Relaxed surfaces of Sc6Ti21C26 (Fm-3m)

Miller indices refer to the conventional cell with roughly a = 13.1 Å. A slab's termination, or an adsorbate's site, needn't be the most stable one. Unless it was free, the lattice is the bulk crystal's, which may come from another functional.

A (100) slab (52 C, 12 Sc and 42 Ti atoms, net moment 0.2 μB), relaxed in PBEsol with the first 35 atoms held:
106
Lattice="9.2428 0 0 0 9.2428 0 0 0 25.8489" pbc="T T F"
C 3.143 0 11.863
C 6.1 0 11.863
Sc 1.597 1.597 11.863
Ti 4.621 1.555 11.863
Sc 7.646 1.597 11.863
C 0 3.143 11.863
C 3.121 3.121 11.863
C 6.122 3.121 11.863
Ti 1.555 4.621 11.863
Ti 4.621 4.621 11.863
Ti 7.687 4.621 11.863
C 0 6.1 11.863
C 3.121 6.122 11.863
C 6.122 6.122 11.863
Sc 1.597 7.646 11.863
Sc 7.646 7.646 11.863
Ti 4.621 7.687 11.863
C 4.621 1.543 14.04
Ti 3.088 3.088 14.031
Ti 6.154 3.088 14.031
C 1.543 4.621 14.04
C 4.621 4.621 13.986
C 7.699 4.621 14.04
Ti 3.088 6.154 14.031
Ti 6.154 6.154 14.031
C 4.621 7.699 14.04
Sc 0 0 14.122
Ti 3.093 0 14.051
Ti 6.149 0 14.051
C 1.572 1.572 14.086
C 7.671 1.572 14.086
Ti 0 3.093 14.051
Ti 0 6.149 14.051
C 1.572 7.671 14.086
C 7.671 7.671 14.086
C 0 0 7.374
Sc 4.621 4.621 7.407
C 3.094 0 7.52
C 6.149 0 7.52
C 3.025 3.025 7.498
C 6.218 3.025 7.498
C 0 3.094 7.52
C 0 6.149 7.52
C 3.025 6.218 7.498
C 6.218 6.218 7.498
Ti 1.549 1.549 7.579
Ti 4.621 1.519 7.631
Ti 7.694 1.549 7.579
Ti 1.519 4.621 7.631
Ti 7.724 4.621 7.631
Ti 1.549 7.694 7.579
Ti 4.621 7.724 7.631
Ti 7.694 7.694 7.579
Sc 0 0 9.599
C 1.569 1.569 9.639
C 7.673 1.569 9.639
C 1.569 7.673 9.639
C 7.673 7.673 9.639
Ti 3.093 0 9.72
Ti 6.15 0 9.72
C 4.621 1.552 9.687
Ti 0 3.093 9.72
Ti 3.1 3.1 9.691
Ti 6.142 3.1 9.691
C 1.552 4.621 9.687
C 4.621 4.621 9.694
C 7.691 4.621 9.687
Ti 3.1 6.142 9.691
Ti 6.142 6.142 9.691
Ti 0 6.15 9.72
C 4.621 7.691 9.687
C 3.08 0 16.21
C 6.163 0 16.21
Ti 1.545 1.545 16.199
Ti 4.621 1.55 16.198
Ti 7.698 1.545 16.199
C 0 3.08 16.21
C 3.056 3.056 16.219
C 6.187 3.056 16.219
Ti 1.55 4.621 16.198
Sc 4.621 4.621 16.165
Ti 7.693 4.621 16.198
C 0 6.163 16.21
C 3.056 6.187 16.219
C 6.187 6.187 16.219
Ti 1.545 7.698 16.199
Ti 4.621 7.693 16.198
Ti 7.698 7.698 16.199
C 0 0 16.277
Ti 0 0 18.312
Ti 3.074 0 18.264
Ti 6.168 0 18.264
Ti 0 3.074 18.264
Ti 0 6.168 18.264
C 4.621 1.439 18.41
C 1.488 1.488 18.393
C 7.755 1.488 18.393
C 1.439 4.621 18.41
C 7.804 4.621 18.41
C 1.488 7.755 18.393
C 4.621 7.804 18.41
C 7.755 7.755 18.393
Sc 3.003 3.003 18.455
Sc 6.239 3.003 18.455
Sc 3.003 6.239 18.455
Sc 6.239 6.239 18.455
